Relaxed surfaces of RhNi3Si4 (Pmn21)

Miller indices refer to the conventional cell with roughly a = 6.5 Å, b = 5.8 Å, c = 5.3 Å. A slab's termination, or an adsorbate's site, needn't be the most stable one. Unless it was free, the lattice is the bulk crystal's, which may come from another functional.

A (210) slab (24 Ni, 8 Rh and 32 Si atoms), relaxed in r2SCAN:
64
Lattice="5.2773 0 0 0 13.3197 0 0 0 24.7193" pbc="T T F"
Si 4.351 3.171 7.42
Si 3.503 6.45 7.356
Si 4.285 9.821 7.401
Si 3.586 13.099 7.423
Rh 5.247 7.798 7.999
Ni 5.269 1.134 8.131
Ni 2.627 4.51 8.108
Ni 2.632 11.134 8.105
Rh 2.677 1.791 8.238
Ni 5.179 11.759 8.273
Ni 5.173 5.082 8.362
Ni 2.672 8.463 8.385
Si 1.64 6.433 8.934
Si 0.948 3.161 8.981
Si 0.961 9.836 8.959
Si 1.634 13.073 8.955
Si 4.256 1.737 10.059
Si 3.596 4.987 10.077
Si 4.315 8.375 10.061
Si 3.56 11.654 10.068
Ni 2.569 3.04 10.813
Ni 0.006 6.37 10.779
Ni 2.587 9.729 10.766
Rh 5.272 13.033 10.777
Ni 2.637 0.311 11.117
Ni 5.237 3.626 11.053
Rh 2.63 6.977 11.074
Ni 5.236 10.251 11.082
Si 1.653 11.612 11.823
Si 0.944 1.687 11.888
Si 1.645 4.953 11.868
Si 0.927 8.345 11.883
Si 3.566 3.392 12.836
Si 3.583 10.051 12.831
Si 4.291 0.125 12.897
Si 4.284 6.784 12.851
Ni 2.597 1.486 13.637
Rh 5.268 4.76 13.645
Ni 5.275 11.426 13.602
Ni 2.599 8.111 13.666
Ni 2.645 5.367 13.94
Ni 5.208 8.698 13.906
Rh 2.633 12.024 13.942
Ni 5.225 2.009 13.953
Si 0.957 6.751 14.642
Si 0.921 0.083 14.651
Si 1.677 3.363 14.658
Si 1.617 10.001 14.66
Si 3.587 8.576 15.738
Si 3.6 1.902 15.76
Si 4.279 5.304 15.785
Si 4.273 11.984 15.764
Ni 0.034 3.275 16.334
Ni 2.534 6.656 16.358
Ni 2.54 13.299 16.446
Rh 0.038 9.946 16.481
Ni 5.27 0.604 16.614
Ni 5.265 7.228 16.611
Ni 2.63 10.604 16.588
Rh 2.609 3.939 16.721
Si 1.647 1.916 17.319
Si 1.712 8.567 17.299
Si 0.947 11.958 17.296
Si 0.865 5.288 17.363

A (110) slab (18 Ni, 6 Rh and 24 Si atoms), relaxed in r2SCAN with the first 19 atoms held:
48
Lattice="5.2773 0 0 0 8.7157 0 0 0 26.8776" pbc="T T F"
Ni 2.641 0.244 11.042
Si 1.666 6.814 11.044
Si 3.572 5.014 11.502
Ni 2.586 2.911 11.637
Ni 5.225 3.387 12.068
Si 0.933 1.284 12.203
Ni 0.002 6.054 12.663
Si 4.305 8.199 12.66
Si 1.666 4.362 13.241
Rh 2.63 6.53 13.195
Si 3.557 2.603 13.675
Ni 2.586 0.543 13.758
Ni 5.225 0.919 14.278
Si 0.918 7.575 14.361
Rh 5.268 3.648 14.841
Si 4.305 5.816 14.795
Si 1.666 1.979 15.376
Ni 2.641 4.124 15.374
Si 3.572 0.178 15.833
Si 3.614 0.834 7.41
Ni 2.496 7.541 7.56
Si 0.798 5.985 7.894
Ni 5.204 8.102 7.874
Si 4.413 4.307 8.306
Ni 5.274 2.093 8.455
Rh 2.719 2.624 8.746
Si 1.615 0.501 8.819
Ni 2.583 5.329 9.39
Si 3.63 7.336 9.398
Si 0.974 3.637 9.954
Ni 5.24 5.692 10.09
Si 4.252 1.935 10.457
Rh 5.277 8.501 10.545
Ni 2.601 6.798 15.991
Ni 5.216 7.267 16.378
Si 0.96 5.173 16.514
Ni 0.006 1.277 16.877
Si 4.277 3.429 17.066
Si 1.617 8.332 17.479
Rh 2.644 1.754 17.573
Ni 2.519 4.466 18.127
Si 3.65 6.448 18.074
Ni 0.032 4.887 18.53
Si 0.843 2.745 18.694
Si 4.424 1.11 19.119
Rh 0.055 7.645 19.055
Ni 2.746 8.16 19.342
Si 1.705 6.13 19.531

A (211) slab (30 Ni, 10 Rh and 40 Si atoms), relaxed in r2SCAN with the first 24 atoms held:
80
Lattice="7.8528 0 0 -0.7599 10.1605 0 0 0 26.5844" pbc="T T F"
Si 5.946 0.623 11.142
Si 1.639 5.733 11.178
Ni 7.58 2.262 11.921
Rh 3.294 7.339 11.923
Ni 5.972 4.457 12.164
Ni 1.665 9.58 12.215
Si 4.027 1.034 12.941
Si -0.261 6.118 12.938
Ni -0.581 8.365 13.138
Ni 3.725 3.327 13.189
Si 0.801 0.562 13.333
Si 1.442 3.1 13.304
Si 4.345 5.628 13.345
Si 4.988 8.21 13.34
Rh 6.344 0.396 13.471
Ni 2.043 5.461 13.484
Si 1.639 7.778 13.639
Si 5.946 2.727 13.675
Rh -0.252 4.333 14.42
Ni 3.274 9.416 14.418
Ni 2.425 1.451 14.661
Ni 5.972 6.574 14.712
Si 4.045 3.112 15.435
Si -0.279 8.189 15.438
Ni 5.859 0.754 7.622
Ni 1.659 5.725 7.704
Si 7.644 2.131 7.995
Si 3.285 7.254 7.997
Si -0.15 6.834 8.232
Si 4.046 1.794 8.27
Si 4.969 4.095 8.335
Ni 7.271 4.41 8.304
Si 0.694 9.168 8.296
Ni 2.921 9.576 8.34
Si 1.676 3.658 8.535
Rh 5.451 6.464 8.495
Ni 1.916 1.383 8.61
Si 5.141 8.846 8.572
Rh 7.581 0.208 9.458
Ni 3.273 5.269 9.49
Ni 5.959 2.449 9.715
Ni 1.65 7.475 9.684
Si -0.282 4.045 10.471
Si 3.28 9.142 10.468
Ni 3.728 1.233 10.652
Ni 7.275 6.358 10.692
Si 4.336 3.593 10.821
Si 4.997 6.118 10.78
Si 0.023 8.656 10.816
Si 1.442 1.05 10.866
Ni 5.563 8.459 10.94
Rh 2.013 3.392 10.957
Ni 0.181 0.327 15.741
Ni 3.733 5.356 15.655
Si 5.754 0.081 15.816
Si 0.804 2.626 15.818
Si 1.436 5.201 15.845
Si 4.337 7.698 15.826
Ni 6.34 2.438 15.954
Rh 2.022 7.538 15.954
Si 5.952 4.766 16.152
Si 1.631 9.877 16.151
Rh 4.059 1.314 16.904
Ni -0.268 6.407 16.94
Ni 5.995 8.578 17.117
Ni 2.412 3.577 17.177
Ni 0.29 2.309 18.009
Si 0.534 0.008 18.055
Si 3.985 5.16 18.08
Ni 3.819 7.484 18.088
Si 0.805 4.75 18.292
Ni 2.072 9.462 18.307
Si 4.379 9.752 18.346
Si 5.971 1.955 18.412
Rh 6.348 4.388 18.371
Si 1.609 7.129 18.391
Si 2.354 1.609 18.608
Si 5.869 6.716 18.629
Ni 4.075 3.048 18.907
Rh -0.268 8.156 19.18

A (101) slab (18 Ni, 6 Rh and 24 Si atoms), relaxed in r2SCAN with the first 20 atoms held:
48
Lattice="5.8153 0 0 0 8.3664 0 0 0 26.1844" pbc="T T F"
Si 1.064 1.891 10.824
Si 4.751 6.074 10.824
Si 3.891 3.595 11.265
Si 1.925 7.778 11.265
Ni 3.227 1.318 11.545
Ni 2.588 5.501 11.545
Ni 5.449 2.517 12.59
Ni 0.366 6.701 12.59
Si 4.751 0.191 12.843
Si 1.064 4.374 12.843
Si 1.914 1.94 13.301
Si 3.901 6.123 13.301
Ni 3.227 3.785 13.551
Ni 2.588 7.969 13.551
Rh 0.348 0.86 14.629
Rh 5.467 5.043 14.629
Si 4.751 2.745 14.919
Si 1.064 6.929 14.919
Si 3.891 0.266 15.36
Si 1.925 4.449 15.36
Si 2.051 2.942 7.325
Si 3.764 7.125 7.325
Ni 2.542 0.667 7.665
Ni 3.273 4.85 7.665
Ni 0.494 1.833 8.61
Si 4.852 3.592 8.561
Ni 5.321 6.016 8.61
Si 0.963 7.775 8.561
Si 4.102 1.218 9.063
Si 1.713 5.401 9.063
Ni 2.659 2.924 9.539
Ni 3.156 7.107 9.539
Rh 0.357 4.177 10.517
Rh 5.458 8.36 10.517
Ni 2.593 2.179 15.652
Ni 3.222 6.362 15.652
Ni 0.341 3.332 16.634
Ni 5.474 7.515 16.634
Si 1.098 0.996 16.979
Si 4.717 5.179 16.979
Ni 3.272 0.404 17.532
Si 3.894 2.754 17.476
Ni 2.543 4.588 17.532
Si 1.921 6.938 17.476
Rh 5.493 1.6 18.642
Rh 0.322 5.783 18.642
Si 1.077 3.503 18.886
Si 4.738 7.686 18.886
